Relaxed point defects in Ag2CdSiS4 (I-42m)

Each is one defect in a periodic cell, named by the atoms that it adds and removes. Nearby atoms may have rearranged, and its site needn't be the most stable one. Unless it was free, the lattice is the bulk crystal's, which may come from another functional.

Cr in place of one Ag atom (Ag11Cd6CrS24Si6, charge +2, atomic moments summing to 2.6 μB), relaxed in HSE06:
48
Lattice="2.7742 -8.3226 -5.7882 -2.7742 8.3226 -5.7882 11.0968 0 0" pbc="T T T"
Cd 5.567 -0.009 -11.545
S 1.605 -1.674 -10.319
S 7.164 -1.556 -10.279
S 3.951 1.538 -10.25
S 9.682 1.681 -10.229
Ag 8.436 0.021 -8.766
Ag 5.565 -2.77 -8.683
Ag 11.083 -2.799 -8.694
Cr 0 2.745 -8.673
Ag 5.549 2.773 -8.683
Ag 2.718 0.019 -8.642
S -1.09 4.22 -7.154
S 12.339 -4.323 -7.081
S 4.309 -1.207 -7.088
S 9.879 -1.209 -7.097
S 6.738 1.136 -7.14
S 1.106 1.313 -7.14
S 4.363 4.412 -7.14
S 6.681 -4.349 -6.995
Si 5.522 -5.639 -5.773
Si 11.126 -5.459 -5.777
Cd 8.31 -2.768 -5.755
Cd 2.714 -2.694 -5.806
Si 5.538 -0.009 -5.8
Si 10.993 0.024 -5.789
Cd 8.203 2.722 -5.803
Cd 2.902 2.825 -5.8
Si 0.106 5.516 -5.794
Si 5.566 5.554 -5.8
Cd -2.705 8.238 -5.81
S 9.924 -4.318 -4.462
S 6.715 -1.22 -4.49
S 1.177 -1.105 -4.527
S 4.364 1.218 -4.507
S 9.837 1.249 -4.516
S 1.264 4.298 -4.517
S 6.739 4.326 -4.507
S 4.184 -4.471 -4.428
Ag 5.441 -2.798 -2.983
Ag 11.159 -2.799 -2.854
Ag 2.797 0.023 -2.904
Ag 8.314 -0.006 -2.894
Ag 0.001 2.773 -2.92
Ag 5.548 2.773 -2.808
S 3.999 -1.571 -1.309
S 9.569 -1.571 -1.301
S 1.538 1.548 -1.293
S 7.193 1.573 -1.21

Cr in place of one Ag atom (Ag11Cd6CrS24Si6, charge +1, atomic moments summing to 3.4 μB), relaxed in HSE06:
48
Lattice="2.7742 -8.3226 -5.7882 -2.7742 8.3226 -5.7882 11.0968 0 0" pbc="T T T"
Cd 5.566 0.022 -11.53
S 1.593 -1.64 -10.299
S 7.153 -1.576 -10.296
S 3.927 1.58 -10.261
S 9.638 1.554 -10.269
Ag 5.578 -2.751 -8.663
Ag 11.085 -2.809 -8.685
Ag 8.369 -0.015 -8.707
Ag 2.685 0.073 -8.654
Cr 0.013 2.751 -8.709
Ag 5.548 2.772 -8.695
S 12.331 -4.347 -7.071
S 4.319 -1.164 -7.116
S 9.869 -1.247 -7.068
S 6.755 1.181 -7.117
S 1.063 1.255 -7.11
S -1.046 4.285 -7.129
S 4.348 4.364 -7.113
S 6.714 -4.35 -7.031
Si 5.503 -5.566 -5.775
Si 11.147 -5.531 -5.766
Cd 2.73 -2.68 -5.837
Si 5.544 0.008 -5.809
Si 11.004 -0.013 -5.771
Cd 2.811 2.784 -5.81
Cd 8.302 2.766 -5.829
Si 5.562 5.537 -5.805
Si 0.094 5.553 -5.778
Cd -2.727 8.235 -5.83
Cd 8.312 -2.805 -5.745
S 9.946 -4.354 -4.468
S 4.229 -4.338 -4.485
S 6.722 -1.209 -4.514
S 1.182 -1.141 -4.504
S 4.351 1.221 -4.519
S 9.834 1.21 -4.496
S 1.261 4.335 -4.494
S 6.76 4.32 -4.525
Ag 5.506 -2.773 -2.917
Ag 11.178 -2.839 -2.854
Ag 2.792 0.029 -2.897
Ag 8.293 -0.032 -2.881
Ag -0.004 2.772 -2.93
Ag 5.563 2.767 -2.85
S 9.554 -1.605 -1.32
S 4.011 -1.533 -1.28
S 1.543 1.572 -1.288
S 7.169 1.566 -1.233

Cr in place of one Ag atom (Ag11Cd6CrS24Si6, atomic moments summing to 3.9 μB), relaxed in HSE06:
48
Lattice="2.7742 -8.3226 -5.7882 -2.7742 8.3226 -5.7882 11.0968 0 0" pbc="T T T"
Cd 5.56 -0.004 -11.562
S 1.578 -1.589 -10.292
S 7.151 -1.566 -10.289
S 3.973 1.565 -10.283
S 9.573 1.609 -10.281
Ag 5.568 -2.751 -8.676
Ag 11.092 -2.792 -8.694
Ag 2.725 0.041 -8.666
Ag 8.388 0.02 -8.699
Cr -0.006 2.763 -8.684
Ag 5.551 2.77 -8.683
S 6.74 -4.346 -7.058
S 12.304 -4.349 -7.083
S 4.327 -1.196 -7.085
S 9.896 -1.217 -7.069
S 1.152 1.242 -7.088
S 6.756 1.18 -7.093
S -1.15 4.302 -7.092
S 4.348 4.361 -7.092
Si 5.539 -5.562 -5.78
Si 11.108 -5.542 -5.784
Cd 2.773 -2.778 -5.784
Cd 8.319 -2.776 -5.775
Si 5.542 -0.003 -5.798
Si 11.084 0.003 -5.787
Cd 2.776 2.781 -5.814
Cd 8.325 2.761 -5.813
Si 0.015 5.54 -5.788
Si 5.561 5.546 -5.798
Cd -2.765 8.314 -5.786
S 4.3 -4.396 -4.483
S 9.903 -4.346 -4.496
S 1.213 -1.181 -4.508
S 6.728 -1.212 -4.501
S 4.347 1.214 -4.519
S 9.874 1.19 -4.496
S 6.753 4.328 -4.515
S 1.228 4.356 -4.497
Ag 5.494 -2.799 -2.913
Ag 11.157 -2.809 -2.896
Ag 2.792 0.017 -2.896
Ag 8.309 -0.027 -2.888
Ag 0.002 2.774 -2.921
Ag 5.544 2.773 -2.88
S 3.984 -1.566 -1.281
S 9.551 -1.586 -1.298
S 1.569 1.57 -1.295
S 7.132 1.568 -1.275

Cr in place of one Ag atom (Ag11Cd6CrS24Si6, charge +3, atomic moments summing to 3.4 μB), relaxed in HSE06:
48
Lattice="2.7742 -8.3226 -5.7882 -2.7742 8.3226 -5.7882 11.0968 0 0" pbc="T T T"
Cd 5.566 -0.006 -11.547
S 1.592 -1.671 -10.331
S 7.161 -1.561 -10.285
S 3.956 1.538 -10.249
S 9.67 1.671 -10.232
Ag 5.569 -2.774 -8.679
Ag 11.08 -2.791 -8.681
Ag 2.707 0.024 -8.651
Ag 8.405 0.024 -8.724
Cr 0 2.745 -8.689
Ag 5.548 2.772 -8.658
S 1.109 1.321 -7.152
S -1.092 4.212 -7.166
S 12.319 -4.33 -7.092
S 4.3 -1.21 -7.108
S 9.881 -1.192 -7.104
S 6.722 1.148 -7.133
S 4.38 4.399 -7.132
S 6.695 -4.343 -7.003
Si 5.54 -5.621 -5.773
Si 11.106 -5.477 -5.777
Cd 8.311 -2.772 -5.757
Cd 2.718 -2.707 -5.816
Si 5.506 -0.033 -5.796
Si 11.012 0.045 -5.787
Cd 8.231 2.729 -5.79
Cd 2.873 2.818 -5.785
Si 0.089 5.497 -5.793
Si 5.597 5.579 -5.795
Cd -2.71 8.251 -5.82
S 9.918 -4.318 -4.46
S 6.718 -1.214 -4.498
S 1.188 -1.109 -4.539
S 4.356 1.224 -4.512
S 9.843 1.248 -4.508
S 1.258 4.299 -4.508
S 6.747 4.321 -4.512
S 4.195 -4.461 -4.431
Ag 5.476 -2.802 -2.942
Ag 11.17 -2.805 -2.863
Ag 2.799 0.014 -2.892
Ag 8.31 -0.002 -2.891
Ag 0.002 2.773 -2.89
Ag 5.547 2.776 -2.818
S 3.999 -1.589 -1.319
S 9.577 -1.569 -1.32
S 1.558 1.554 -1.304
S 7.178 1.567 -1.22

Cr in place of one Ag atom (Ag11Cd6CrS24Si6, charge -1, atomic moments summing to 3.4 μB), relaxed in HSE06:
48
Lattice="2.7742 -8.3226 -5.7882 -2.7742 8.3226 -5.7882 11.0968 0 0" pbc="T T T"
Cd 0.006 -0.013 -11.528
Cd 5.566 -0.009 -11.547
S 1.586 -1.589 -10.284
S 7.151 -1.574 -10.291
S 3.973 1.546 -10.285
S 9.57 1.613 -10.274
Ag 5.575 -2.754 -8.667
Ag 11.107 -2.799 -8.689
Ag 8.376 0.018 -8.703
Cr -0.029 2.835 -8.725
Ag 5.552 2.765 -8.701
Ag 2.743 0.026 -8.638
S 6.738 -4.369 -7.065
S 12.324 -4.349 -7.085
S 4.32 -1.22 -7.069
S 9.899 -1.216 -7.087
S 6.741 1.171 -7.098
S 1.125 1.269 -7.131
S -1.166 4.307 -7.087
S 4.364 4.359 -7.098
Si 5.539 -5.578 -5.779
Si 11.116 -5.538 -5.792
Cd 8.31 -2.775 -5.766
Si 5.534 -0.011 -5.797
Si 11.082 0.018 -5.812
Cd 2.768 2.779 -5.813
Cd 8.307 2.755 -5.783
Si 0.014 5.542 -5.791
Si 5.568 5.544 -5.796
Cd 2.768 -2.797 -5.716
S 4.335 -4.386 -4.473
S 9.903 -4.343 -4.509
S 1.209 -1.163 -4.524
S 6.729 -1.208 -4.499
S 4.336 1.213 -4.528
S 9.872 1.192 -4.506
S 6.751 4.33 -4.505
S 1.237 4.36 -4.505
Ag 5.512 -2.778 -2.889
Ag 11.163 -2.803 -2.917
Ag 2.772 0.03 -2.899
Ag 8.328 -0.036 -2.888
Ag 0.01 2.774 -2.943
Ag 5.543 2.75 -2.886
S 3.967 -1.559 -1.292
S 9.564 -1.589 -1.293
S 1.548 1.566 -1.287
S 7.148 1.568 -1.283
